Relaxed surfaces of Pd33Se4 (P4/mmm)

Miller indices refer to the conventional cell with roughly a = 3.9 Å, c = 36.6 Å. A slab's termination, or an adsorbate's site, needn't be the most stable one. Unless it was free, the lattice is the bulk crystal's, which may come from another functional.

A (001) slab (66 Pd and 8 Se atoms, net moment 9.2 μB), relaxed in r2SCAN+rVV10 with the first 56 atoms held:
74
Lattice="5.5584 0 0 0 5.5584 0 0 0 51.0091" pbc="T T F"
Pd 1.39 1.39 12.604
Pd 4.169 1.39 12.604
Pd 1.39 4.169 12.604
Pd 4.169 4.169 12.604
Pd 2.779 0 14.487
Pd 0 2.779 14.487
Pd 0 0 14.56
Pd 2.779 2.779 14.56
Pd 1.39 1.39 16.509
Pd 4.169 1.39 16.509
Pd 1.39 4.169 16.509
Pd 4.169 4.169 16.509
Se 0 0 18.071
Se 2.779 2.779 18.071
Pd 1.39 1.39 19.631
Pd 4.169 1.39 19.631
Pd 1.39 4.169 19.631
Pd 4.169 4.169 19.631
Pd 0 0 21.588
Pd 2.779 0 21.641
Pd 0 2.779 21.641
Pd 2.779 2.779 21.588
Pd 1.39 1.39 23.552
Pd 4.169 1.39 23.552
Pd 1.39 4.169 23.552
Pd 4.169 4.169 23.552
Pd 0 0 25.505
Se 2.779 0 25.505
Se 0 2.779 25.505
Pd 2.779 2.779 25.505
Pd 1.39 1.39 27.457
Pd 4.169 1.39 27.457
Pd 1.39 4.169 27.457
Pd 4.169 4.169 27.457
Pd 0 0 29.422
Pd 2.779 0 29.368
Pd 0 2.779 29.368
Pd 2.779 2.779 29.422
Pd 1.39 1.39 31.378
Pd 4.169 1.39 31.378
Pd 1.39 4.169 31.378
Pd 4.169 4.169 31.378
Se 0 0 32.938
Se 2.779 2.779 32.938
Pd 1.39 1.39 34.5
Pd 4.169 1.39 34.5
Pd 1.39 4.169 34.5
Pd 4.169 4.169 34.5
Pd 0 0 36.449
Pd 2.779 2.779 36.449
Pd 2.779 0 36.522
Pd 0 2.779 36.522
Pd 1.39 1.39 38.405
Pd 4.169 1.39 38.405
Pd 1.39 4.169 38.405
Pd 4.169 4.169 38.405
Se 0 0 7.36
Pd 1.414 1.414 8.734
Pd 4.144 1.414 8.734
Pd 1.414 4.144 8.734
Pd 4.144 4.144 8.734
Pd 2.779 2.779 10.646
Pd 0 0 10.714
Pd 2.779 0 10.695
Pd 0 2.779 10.695
Pd 2.779 0 40.315
Pd 0 2.779 40.315
Pd 2.779 2.779 40.295
Pd 0 0 40.363
Pd 1.365 1.365 42.276
Pd 4.193 1.365 42.276
Pd 1.365 4.193 42.276
Pd 4.193 4.193 42.276
Se 2.779 2.779 43.65

A (100) slab (99 Pd and 12 Se atoms, net moment 9.9 μB), relaxed in r2SCAN+rVV10 with the first 37 atoms held:
111
Lattice="3.9304 0 0 0 36.7291 0 0 0 24.106" pbc="T T F"
Pd 0 0 11.07
Pd 1.965 1.953 11.07
Pd 0 3.917 11.07
Pd 1.965 5.873 11.07
Se 0 7.434 11.07
Pd 1.965 8.996 11.07
Pd 0 10.944 11.07
Pd 1.965 12.9 11.07
Pd 0 14.857 11.07
Pd 1.965 16.805 11.07
Se 0 18.365 11.07
Pd 1.965 19.925 11.07
Pd 0 21.873 11.07
Pd 1.965 23.829 11.07
Pd 0 25.785 11.07
Pd 1.965 27.734 11.07
Se 0 29.296 11.07
Pd 1.965 30.856 11.07
Pd 0 32.812 11.07
Pd 1.965 34.776 11.07
Se 1.965 0 13.036
Pd 0 1.953 13.036
Pd 1.965 3.863 13.036
Pd 0 5.873 13.036
Pd 0 8.996 13.036
Pd 1.965 11.017 13.036
Pd 0 12.9 13.036
Pd 1.965 14.781 13.036
Pd 0 16.805 13.036
Pd 0 19.925 13.036
Pd 1.965 21.948 13.036
Pd 0 23.829 13.036
Pd 1.965 25.712 13.036
Pd 0 27.734 13.036
Pd 0 30.856 13.036
Pd 1.965 32.866 13.036
Pd 0 34.776 13.036
Pd 0 0 6.906
Se 0 18.365 7.046
Pd 1.965 2.075 7.103
Se 0 7.443 7.053
Se 0 29.286 7.053
Pd 1.965 34.654 7.103
Pd 1.965 5.898 7.174
Pd 1.965 8.986 7.161
Pd 0 10.969 7.232
Pd 1.965 12.901 7.214
Pd 0 14.836 7.235
Pd 1.965 16.817 7.164
Pd 1.965 19.912 7.164
Pd 0 21.893 7.235
Pd 1.965 23.828 7.214
Pd 0 25.76 7.232
Pd 1.965 27.743 7.161
Pd 1.965 30.831 7.174
Pd 0 3.931 7.269
Pd 0 32.798 7.269
Se 1.965 0 8.368
Pd 0 1.875 9.131
Pd 0 5.928 9.101
Pd 0 8.949 9.092
Pd 1.965 10.976 9.127
Pd 0 12.9 9.15
Pd 1.965 14.825 9.129
Pd 0 16.854 9.091
Pd 0 19.875 9.091
Pd 1.965 21.905 9.129
Pd 0 23.829 9.15
Pd 1.965 25.753 9.127
Pd 0 27.78 9.092
Pd 0 30.801 9.101
Pd 0 34.854 9.131
Pd 1.965 3.876 9.151
Pd 1.965 32.853 9.151
Pd 0 10.945 14.94
Pd 0 14.84 14.944
Pd 0 21.889 14.944
Pd 0 25.784 14.94
Pd 0 0 14.957
Pd 1.965 1.904 14.991
Pd 0 3.861 14.966
Pd 1.965 5.848 15.016
Pd 1.965 8.94 14.994
Pd 1.965 12.894 14.959
Pd 1.965 16.828 15.007
Pd 1.965 19.901 15.007
Pd 1.965 23.835 14.959
Pd 1.965 27.789 14.994
Pd 1.965 30.881 15.016
Pd 0 32.868 14.966
Pd 1.965 34.825 14.991
Se 0 7.389 15.205
Se 0 18.365 15.213
Se 0 29.34 15.205
Se 1.965 0 16.872
Pd 1.965 3.761 16.914
Pd 0 9.115 16.939
Pd 1.965 11.034 16.881
Pd 0 12.888 16.906
Pd 1.965 14.738 16.893
Pd 1.965 21.991 16.893
Pd 0 23.841 16.906
Pd 1.965 25.695 16.881
Pd 0 27.614 16.939
Pd 1.965 32.968 16.914
Pd 0 1.852 16.993
Pd 0 5.692 16.969
Pd 0 16.649 16.96
Pd 0 20.08 16.96
Pd 0 31.037 16.969
Pd 0 34.877 16.993

A (104) slab (99 Pd and 12 Se atoms, net moment 10.1 μB), relaxed in r2SCAN+rVV10 with the first 48 atoms held:
111
Lattice="3.9304 0 0 0 39.9525 0 0 0 27.3466" pbc="T T F"
Pd 0 20.108 11.44
Pd 1.965 29.913 11.362
Pd 1.965 10.313 11.523
Pd 0 0.508 11.601
Pd 0 5.95 11.793
Pd 0 26.269 11.94
Se 1.965 36.086 11.867
Pd 0 31.712 12.132
Pd 1.965 21.906 12.21
Pd 0 12.111 12.293
Pd 1.965 2.306 12.371
Pd 0 17.544 12.481
Pd 1.965 7.809 12.589
Pd 0 37.881 12.635
Pd 1.965 33.517 12.905
Se 0 3.741 12.985
Pd 0 23.705 12.98
Pd 1.965 13.902 13.059
Pd 0 29.14 13.169
Pd 0 9.54 13.33
Pd 1.965 19.404 13.277
Pd 1.965 39.637 13.387
Pd 1.965 5.176 13.6
Se 0 15.336 13.673
Pd 1.965 25.496 13.747
Pd 0 35.313 13.673
Pd 0 21.133 14.017
Pd 1.965 30.988 13.96
Pd 1.965 11.269 14.07
Pd 0 1.533 14.178
Pd 1.965 16.77 14.287
Pd 0 6.968 14.367
Se 0 26.932 14.361
Pd 1.965 37.108 14.442
Pd 0 32.744 14.712
Pd 1.965 22.864 14.758
Pd 0 13.129 14.866
Pd 1.965 28.367 14.975
Pd 1.965 8.766 15.136
Pd 0 18.561 15.054
Pd 0 38.914 15.215
Pd 0 4.403 15.406
Se 1.965 34.539 15.48
Pd 0 24.723 15.553
Pd 0 30.165 15.745
Pd 1.965 20.36 15.823
Pd 0 10.565 15.906
Pd 1.965 0.759 15.984
Pd 0 10.177 7.338
Pd 1.965 11.893 8.013
Pd 0 7.596 8.234
Pd 0 33.385 8.723
Pd 0 13.618 8.774
Pd 0 19.261 8.937
Pd 1.965 9.333 8.971
Pd 1.965 3.926 9.071
Pd 0 39.46 9.154
Se 0 5.353 9.256
Pd 1.965 35.133 9.431
Pd 1.965 15.459 9.466
Pd 0 30.787 9.581
Pd 1.965 20.998 9.703
Pd 1.965 1.191 9.796
Pd 0 11.093 9.798
Se 0 16.942 9.873
Pd 0 36.874 9.85
Pd 1.965 6.741 9.98
Pd 1.965 32.532 10.346
Pd 0 22.694 10.424
Pd 1.965 27.108 10.37
Pd 1.965 12.87 10.524
Pd 0 2.985 10.555
Pd 1.965 18.312 10.637
Se 0 28.547 10.598
Pd 0 8.536 10.796
Pd 1.965 38.52 10.793
Pd 1.965 24.415 11.136
Pd 0 34.357 11.183
Pd 0 14.753 11.268
Pd 0 15.92 16.078
Pd 1.965 6.253 16.212
Pd 0 36.217 16.174
Pd 1.965 32.045 16.528
Pd 0 22.138 16.551
Pd 1.965 12.36 16.71
Se 0 2.12 16.758
Pd 1.965 17.803 16.822
Pd 0 27.629 16.769
Pd 0 7.979 16.922
Pd 1.965 3.549 16.967
Pd 1.965 38.067 16.994
Pd 1.965 23.933 17.368
Se 0 13.73 17.471
Pd 0 19.581 17.549
Pd 1.965 9.676 17.644
Pd 1.965 29.407 17.562
Pd 0 39.831 17.763
Pd 1.965 15.212 17.879
Pd 1.965 35.48 17.904
Pd 0 33.718 17.989
Se 0 25.315 18.097
Pd 1.965 26.735 18.304
Pd 0 11.413 18.41
Pd 1.965 21.34 18.375
Pd 0 30.971 18.366
Pd 0 17.054 18.572
Pd 0 37.252 18.623
Se 1.965 32.448 18.969
Pd 0 23.073 19.116
Pd 1.965 18.779 19.333
Pd 0 20.493 20.008

A (103) slab (99 Pd and 12 Se atoms, net moment 11.1 μB), relaxed in r2SCAN+rVV10 with the first 45 atoms held:
111
Lattice="3.9304 0 0 0 38.5754 0 0 0 27.1012" pbc="T T F"
Pd 0 18.423 11.281
Pd 1.965 38.049 11.389
Pd 1.965 31.911 11.483
Pd 0 12.997 11.603
Pd 0 6.816 11.683
Pd 1.965 20.286 11.879
Pd 0 1.387 12.004
Pd 0 33.77 12.08
Pd 0 27.577 12.156
Pd 1.965 8.679 12.281
Pd 0 22.148 12.477
Pd 0 15.968 12.556
Pd 1.965 35.629 12.676
Pd 1.965 29.491 12.77
Pd 0 10.541 12.878
Pd 0 4.36 12.958
Pd 1.965 24.003 13.072
Pd 1.965 17.894 13.175
Pd 0 37.499 13.277
Pd 0 31.31 13.354
Pd 1.965 12.396 13.474
Se 0 25.491 13.55
Pd 1.965 6.285 13.576
Pd 0 19.685 13.75
Pd 1.965 0.786 13.875
Se 0 13.881 13.951
Pd 1.965 26.976 14.027
Se 1.965 33.169 13.951
Pd 0 8.078 14.152
Pd 1.965 21.478 14.325
Se 0 2.272 14.352
Pd 1.965 15.367 14.428
Pd 0 35.028 14.548
Pd 0 28.839 14.625
Pd 1.965 9.869 14.727
Pd 1.965 3.759 14.829
Pd 0 23.403 14.943
Pd 0 17.221 15.023
Pd 1.965 36.847 15.132
Pd 1.965 30.709 15.225
Pd 0 11.795 15.345
Pd 0 5.615 15.425
Pd 1.965 19.084 15.621
Pd 0 0.186 15.746
Pd 0 32.568 15.822
Pd 0 31.311 7.407
Pd 1.965 33.08 7.961
Pd 0 8.119 8.127
Pd 0 35.056 8.134
Pd 0 28.814 8.479
Pd 1.965 9.891 8.63
Pd 1.965 37.114 8.801
Pd 0 17.313 8.879
Pd 1.965 30.612 9.085
Pd 0 5.628 9.243
Pd 0 11.682 9.212
Pd 1.965 19.125 9.47
Pd 0 0.162 9.608
Pd 1.965 25.249 9.56
Se 1.965 34.891 9.618
Se 0 26.681 9.703
Pd 1.965 7.432 9.828
Pd 1.965 13.587 9.761
Pd 0 32.533 9.757
Se 0 15.097 10.049
Pd 0 20.886 10.021
Pd 1.965 1.994 10.151
Pd 1.965 28.129 10.285
Se 0 3.481 10.435
Pd 0 9.275 10.486
Pd 1.965 22.653 10.562
Pd 1.965 16.545 10.657
Pd 0 36.184 10.774
Pd 0 30.035 10.934
Pd 1.965 11.103 11.036
Pd 1.965 4.927 11.074
Pd 0 24.516 11.191
Pd 0 26.454 15.893
Pd 1.965 7.441 15.991
Pd 0 20.923 16.178
Pd 0 14.688 16.289
Pd 1.965 34.364 16.364
Pd 0 9.305 16.539
Pd 1.965 28.31 16.546
Pd 0 3.252 16.705
Pd 1.965 22.789 16.822
Pd 1.965 16.631 16.855
Pd 0 36.24 16.933
Pd 1.965 11.194 17.23
Pd 0 30.076 17.168
Pd 1.965 5.078 17.359
Pd 0 18.47 17.411
Se 0 24.24 17.415
Pd 1.965 25.67 17.478
Se 1.965 31.713 17.547
Pd 1.965 38.082 17.635
Pd 0 6.858 17.867
Se 0 12.631 17.872
Pd 1.965 14.146 18.145
Pd 1.965 20.301 18.067
Se 0 0.947 18.201
Pd 1.965 2.378 18.218
Pd 0 33.761 18.25
Pd 1.965 8.605 18.383
Pd 0 22.098 18.64
Pd 0 16.047 18.665
Pd 1.965 35.52 18.775
Pd 0 10.381 18.971
Pd 1.965 17.839 19.261
Pd 0 37.304 19.383
Pd 0 19.612 19.772

A (102) slab (99 Pd and 12 Se atoms, net moment 10.1 μB), relaxed in r2SCAN+rVV10 with the first 47 atoms held:
111
Lattice="3.9304 0 0 0 37.5609 0 0 0 27.4022" pbc="T T F"
Pd 1.965 2.544 11.423
Pd 1.965 11.792 11.393
Pd 1.965 21.051 11.365
Pd 0 32.086 11.717
Pd 0 4.509 11.844
Pd 0 13.705 11.802
Pd 0 22.89 11.758
Pd 1.965 34.006 12.128
Pd 1.965 15.61 12.21
Pd 1.965 24.731 12.152
Pd 0 7.563 12.497
Se 0 17.135 12.536
Pd 0 35.916 12.536
Pd 0 26.708 12.575
Pd 1.965 0.264 12.945
Pd 1.965 9.54 12.92
Pd 1.965 18.661 12.863
Pd 0 29.761 13.229
Pd 0 11.381 13.314
Pd 0 20.566 13.27
Pd 0 2.185 13.356
Pd 1.965 31.727 13.65
Pd 1.965 13.22 13.708
Pd 1.965 22.479 13.68
Pd 1.965 4.098 13.765
Pd 0 33.595 14.049
Se 0 5.624 14.092
Pd 0 15.199 14.132
Pd 0 24.391 14.089
Pd 1.965 7.151 14.419
Pd 1.965 26.297 14.497
Se 1.965 35.505 14.458
Pd 0 9.057 14.827
Pd 0 18.25 14.784
Se 0 27.824 14.824
Pd 0 37.414 14.867
Pd 1.965 10.97 15.236
Pd 1.965 20.228 15.208
Pd 1.965 29.35 15.151
Pd 1.965 1.721 15.267
Pd 0 12.882 15.646
Pd 0 22.067 15.602
Pd 0 31.263 15.56
Pd 0 3.687 15.687
Pd 1.965 23.909 15.996
Pd 1.965 33.184 15.971
Pd 1.965 14.787 16.053
Pd 0 10.83 7.327
Pd 1.965 12.646 7.657
Pd 0 14.501 8.064
Pd 0 33 8.126
Pd 1.965 16.463 8.397
Pd 1.965 34.815 8.501
Pd 0 36.803 8.472
Se 0 18.003 8.601
Pd 0 8.468 8.698
Pd 1.965 1.356 8.942
Pd 1.965 19.482 9.038
Pd 1.965 10.313 9.091
Pd 0 30.611 9.413
Pd 0 21.392 9.492
Pd 0 3.052 9.582
Pd 0 12.214 9.555
Pd 1.965 23.291 9.848
Pd 1.965 4.927 9.936
Pd 1.965 14.109 9.918
Pd 1.965 32.465 9.859
Se 1.965 36.782 9.967
Se 0 6.435 10.08
Pd 0 16.095 10.286
Pd 0 25.164 10.29
Pd 0 34.465 10.343
Pd 1.965 7.943 10.574
Pd 1.965 27.071 10.669
Se 0 28.595 10.788
Pd 0 19.049 10.923
Pd 0 0.623 10.996
Pd 0 9.892 11.024
Pd 1.965 30.089 11.302
Pd 0 6.848 16.348
Se 0 16.264 16.542
Pd 0 25.941 16.48
Pd 1.965 17.802 16.701
Pd 1.965 36.846 16.7
Pd 1.965 8.753 16.795
Pd 0 34.974 16.903
Pd 0 1.359 17.069
Pd 0 10.564 17.144
Pd 0 19.747 17.06
Pd 0 28.951 17.064
Pd 1.965 12.383 17.516
Pd 1.965 21.642 17.473
Pd 1.965 30.814 17.509
Pd 1.965 3.336 17.596
Pd 0 23.54 17.856
Se 0 4.823 18.003
Pd 1.965 6.251 18.03
Pd 0 14.277 17.967
Pd 0 32.442 18.052
Se 1.965 33.993 18.292
Pd 1.965 25.434 18.396
Pd 0 17.525 18.64
Pd 1.965 28.347 18.74
Pd 0 36.837 18.759
Pd 1.965 0.945 18.937
Se 0 26.924 18.862
Pd 1.965 19.424 18.986
Pd 0 2.725 19.392
Pd 0 21.22 19.383
Pd 1.965 22.989 19.767
Pd 0 24.812 20.204

A (101) slab (99 Pd and 12 Se atoms, net moment 9.8 μB), relaxed in r2SCAN+rVV10 with the first 40 atoms held:
111
Lattice="3.9304 0 0 0 36.9388 0 0 0 25.8367" pbc="T T F"
Pd 1.965 8.526 10.841
Pd 0 27.367 10.88
Pd 0 10.464 11.048
Pd 0 30.472 11.213
Pd 1.965 12.409 11.256
Pd 1.965 32.47 11.427
Pd 0 14.354 11.464
Pd 0 34.37 11.63
Pd 1.965 16.291 11.672
Se 0 17.842 11.838
Se 1.965 36.312 11.838
Pd 0 1.314 12.045
Pd 1.965 19.393 12.004
Pd 1.965 3.214 12.249
Pd 0 21.33 12.211
Pd 1.965 23.275 12.419
Pd 0 5.212 12.463
Pd 0 25.22 12.627
Pd 0 8.317 12.795
Pd 1.965 27.158 12.835
Pd 1.965 10.328 13.01
Se 0 28.711 13.001
Pd 0 12.2 13.21
Pd 1.965 30.263 13.167
Pd 1.965 14.07 13.41
Pd 0 32.208 13.375
Pd 0 16.082 13.626
Pd 1.965 34.161 13.584
Pd 0 36.102 13.792
Pd 1.965 1.105 13.999
Pd 0 19.184 13.958
Pd 0 3.058 14.208
Pd 1.965 21.196 14.173
Pd 1.965 5.003 14.417
Pd 0 23.066 14.373
Se 0 6.555 14.583
Pd 1.965 24.938 14.573
Pd 1.965 8.108 14.749
Pd 0 26.949 14.789
Pd 0 10.046 14.956
Pd 0 11.022 7.304
Pd 1.965 12.865 7.447
Pd 0 31.017 7.441
Pd 0 14.749 7.663
Pd 1.965 32.81 7.728
Pd 0 34.483 7.684
Se 1.965 0.54 7.848
Pd 1.965 16.733 7.785
Se 0 18.28 7.827
Pd 0 2.085 8.001
Pd 1.965 19.798 8.109
Pd 0 21.75 8.392
Pd 1.965 3.741 8.46
Pd 0 5.611 8.557
Pd 1.965 23.665 8.571
Pd 0 8.768 8.848
Pd 0 25.567 8.799
Pd 1.965 27.511 8.936
Se 0 29.027 8.925
Pd 1.965 10.683 9.096
Pd 1.965 30.541 9.295
Pd 0 36.564 9.267
Pd 0 12.632 9.383
Pd 1.965 14.554 9.548
Pd 0 32.621 9.608
Pd 0 16.566 9.706
Pd 1.965 34.745 9.74
Pd 0 19.554 10.029
Pd 1.965 1.501 10.12
Pd 1.965 21.563 10.283
Pd 0 3.491 10.377
Se 0 7.021 10.522
Pd 0 23.467 10.507
Pd 1.965 5.485 10.556
Pd 1.965 25.366 10.696
Pd 1.965 11.958 15.146
Pd 0 29.991 15.122
Pd 0 13.898 15.32
Pd 1.965 32.049 15.284
Pd 0 34.034 15.521
Pd 1.965 15.87 15.589
Pd 0 0.8 15.92
Se 0 17.383 15.941
Pd 1.965 18.937 15.91
Pd 1.965 2.79 16.107
Pd 0 20.92 16.063
Pd 1.965 22.849 16.278
Pd 0 4.811 16.358
Pd 0 24.786 16.454
Se 1.965 35.8 16.486
Pd 0 7.982 16.713
Pd 1.965 26.787 16.751
Pd 1.965 9.921 16.952
Pd 0 11.769 17.096
Se 0 28.323 17.101
Pd 1.965 29.86 17.053
Pd 0 31.795 17.155
Pd 1.965 13.603 17.253
Pd 0 15.5 17.51
Pd 1.965 33.608 17.524
Pd 0 18.895 17.867
Pd 0 35.643 17.948
Pd 1.965 0.788 17.964
Pd 0 2.637 17.989
Pd 1.965 20.81 18.011
Pd 0 22.647 18.217
Pd 1.965 4.562 18.278
Pd 1.965 24.474 18.389
Se 0 6.106 18.486
Pd 1.965 7.526 18.455
Pd 0 26.337 18.615

A (104) slab (99 Pd and 12 Se atoms, net moment 9.8 μB), relaxed in r2SCAN+rVV10 with the first 42 atoms held:
111
Lattice="3.9304 0 0 0 39.9525 0 0 0 25.0417" pbc="T T F"
Pd 0 13.129 10.566
Pd 1.965 28.367 10.675
Pd 1.965 8.766 10.836
Pd 0 18.561 10.753
Pd 0 38.914 10.914
Pd 0 4.403 11.106
Se 1.965 34.539 11.18
Pd 0 24.723 11.253
Pd 0 30.165 11.445
Pd 1.965 20.36 11.523
Pd 0 10.565 11.606
Pd 1.965 0.759 11.684
Pd 0 15.997 11.793
Pd 1.965 6.262 11.902
Pd 0 36.334 11.948
Pd 1.965 31.971 12.218
Se 0 2.194 12.298
Pd 0 22.158 12.293
Pd 1.965 12.355 12.372
Pd 0 27.593 12.482
Pd 0 7.993 12.643
Pd 1.965 17.857 12.59
Pd 1.965 38.091 12.7
Pd 1.965 3.63 12.913
Se 0 13.79 12.986
Pd 0 33.766 12.986
Pd 1.965 23.949 13.06
Pd 0 19.586 13.33
Pd 1.965 29.441 13.273
Pd 1.965 9.722 13.383
Pd 0 39.938 13.491
Pd 1.965 15.224 13.6
Pd 0 5.421 13.68
Se 0 25.385 13.674
Pd 1.965 35.561 13.755
Pd 0 31.197 14.024
Pd 1.965 21.317 14.071
Pd 0 11.582 14.179
Pd 1.965 26.82 14.288
Pd 1.965 7.22 14.449
Pd 0 17.015 14.367
Pd 0 37.367 14.528
Pd 0 20.188 7.329
Pd 1.965 10.344 7.382
Pd 0 0.597 7.485
Pd 0 6.118 7.591
Pd 0 26.172 7.72
Se 1.965 36.406 7.775
Pd 1.965 21.906 7.984
Pd 0 31.738 7.999
Pd 0 12.07 8.081
Pd 1.965 2.34 8.18
Pd 0 17.613 8.216
Pd 1.965 7.802 8.301
Pd 0 37.974 8.258
Se 0 3.818 8.509
Pd 1.965 33.493 8.595
Pd 0 23.625 8.695
Pd 1.965 13.864 8.777
Pd 0 29.182 8.86
Pd 0 35.288 8.902
Pd 0 9.486 9.013
Pd 1.965 19.35 8.967
Pd 1.965 39.627 9.098
Se 0 15.346 9.172
Pd 1.965 5.177 9.281
Pd 1.965 25.454 9.468
Pd 1.965 30.979 9.652
Pd 1.965 11.272 9.835
Pd 0 21.127 9.785
Pd 0 1.6 9.941
Se 0 26.998 9.928
Pd 1.965 16.725 9.964
Pd 0 6.976 10.129
Pd 1.965 37.048 10.159
Pd 0 32.864 10.43
Pd 1.965 22.885 10.502
Pd 0 2.804 14.666
Se 1.965 32.583 14.723
Pd 0 23.18 14.906
Pd 0 28.589 15.04
Pd 1.965 18.793 15.081
Pd 0 8.98 15.15
Pd 1.965 39.187 15.34
Pd 0 14.537 15.427
Pd 1.965 4.74 15.518
Pd 0 34.9 15.542
Pd 0 20.609 15.912
Pd 1.965 30.363 15.923
Pd 1.965 10.753 15.998
Se 0 0.594 16.101
Pd 0 26.058 16.114
Pd 1.965 16.304 16.238
Pd 0 6.454 16.279
Pd 1.965 36.53 16.321
Pd 1.965 2.086 16.431
Se 0 12.147 16.689
Pd 1.965 22.32 16.754
Pd 0 32.001 16.829
Pd 1.965 33.764 16.819
Pd 1.965 13.563 16.895
Pd 0 17.999 16.886
Pd 1.965 27.79 16.895
Pd 1.965 8.112 16.955
Pd 0 38.244 17.039
Pd 0 3.873 17.114
Se 0 23.742 17.319
Pd 1.965 19.675 17.533
Pd 0 29.415 17.571
Pd 0 9.834 17.681
Pd 1.965 25.118 17.657

A (105) slab (99 Pd and 12 Se atoms, net moment 11.4 μB), relaxed in r2SCAN+rVV10 with the first 54 atoms held:
111
Lattice="3.9304 0 0 0 41.6561 0 0 0 25.7885" pbc="T T F"
Pd 0 27.077 10.606
Pd 0 2.233 10.686
Se 0 10.63 10.721
Pd 1.965 14.716 10.678
Se 1.965 31.458 10.721
Pd 1.965 6.543 10.763
Pd 0 19.027 10.756
Pd 0 35.839 10.836
Pd 0 24.425 11.415
Pd 1.965 12.005 11.457
Pd 1.965 28.809 11.532
Pd 0 41.244 11.499
Pd 1.965 3.958 11.608
Pd 0 16.375 11.566
Pd 0 33.18 11.642
Pd 0 8.327 11.717
Pd 1.965 20.745 11.675
Pd 1.965 37.563 11.759
Pd 0 13.723 12.376
Se 0 22.122 12.412
Pd 1.965 26.197 12.364
Pd 1.965 1.37 12.453
Pd 0 5.682 12.531
Pd 1.965 18.035 12.454
Pd 0 30.531 12.453
Pd 1.965 34.864 12.543
Se 0 38.939 12.495
Pd 1.965 23.498 13.148
Pd 0 11.078 13.189
Pd 1.965 40.316 13.232
Pd 0 3.03 13.341
Pd 1.965 15.448 13.299
Pd 0 27.882 13.265
Pd 0 19.818 13.408
Pd 1.965 32.252 13.375
Pd 1.965 7.4 13.45
Pd 0 36.636 13.491
Pd 1.965 12.862 14.144
Pd 0 25.223 14.071
Pd 0 0.379 14.151
Pd 1.965 4.689 14.228
Se 0 8.775 14.186
Pd 0 17.172 14.221
Se 1.965 29.604 14.186
Pd 0 33.984 14.301
Pd 1.965 10.151 14.922
Pd 0 22.571 14.881
Pd 0 14.521 15.031
Pd 1.965 26.955 14.998
Pd 0 39.389 14.965
Pd 1.965 2.103 15.074
Pd 1.965 18.891 15.141
Pd 0 31.325 15.107
Pd 0 6.473 15.183
Pd 0 29.069 7.346
Pd 0 4.15 7.4
Pd 0 26.41 7.968
Pd 0 1.509 8.065
Pd 1.965 5.808 8.19
Pd 1.965 30.74 8.21
Pd 0 35.062 8.309
Pd 1.965 22.667 8.554
Pd 1.965 39.448 8.59
Se 0 24.091 8.796
Pd 0 32.43 8.765
Pd 1.965 28.073 8.893
Se 0 40.852 8.915
Pd 1.965 3.183 8.965
Pd 0 7.468 9.111
Pd 0 15.634 9.063
Pd 1.965 19.891 9.093
Pd 1.965 36.676 9.099
Pd 1.965 25.39 9.653
Pd 1.965 0.514 9.75
Pd 0 12.993 9.785
Pd 1.965 17.311 9.817
Pd 0 4.86 9.932
Pd 0 29.805 9.887
Pd 1.965 33.973 9.861
Pd 1.965 9.243 10.022
Pd 0 21.627 9.963
Pd 0 38.401 10.008
Pd 1.965 35.696 15.244
Pd 0 11.895 15.803
Pd 1.965 24.281 15.827
Pd 0 3.797 15.921
Pd 1.965 41.158 15.927
Pd 1.965 16.21 15.958
Se 0 20.201 15.975
Pd 1.965 33.013 16.038
Se 0 36.997 16.111
Pd 1.965 21.576 16.371
Pd 1.965 38.402 16.445
Pd 0 28.561 16.502
Pd 0 9.317 16.67
Pd 1.965 30.342 16.682
Pd 0 1.149 16.784
Pd 1.965 13.609 16.808
Pd 0 25.787 16.759
Pd 1.965 5.486 16.92
Pd 0 17.889 16.852
Pd 0 34.687 16.942
Se 1.965 27.247 17.436
Pd 1.965 2.761 17.638
Pd 1.965 10.988 17.594
Pd 0 15.278 17.574
Pd 0 32.058 17.624
Se 0 6.807 17.742
Pd 1.965 8.21 18.045
Pd 0 12.625 18.361
Pd 0 4.418 18.514
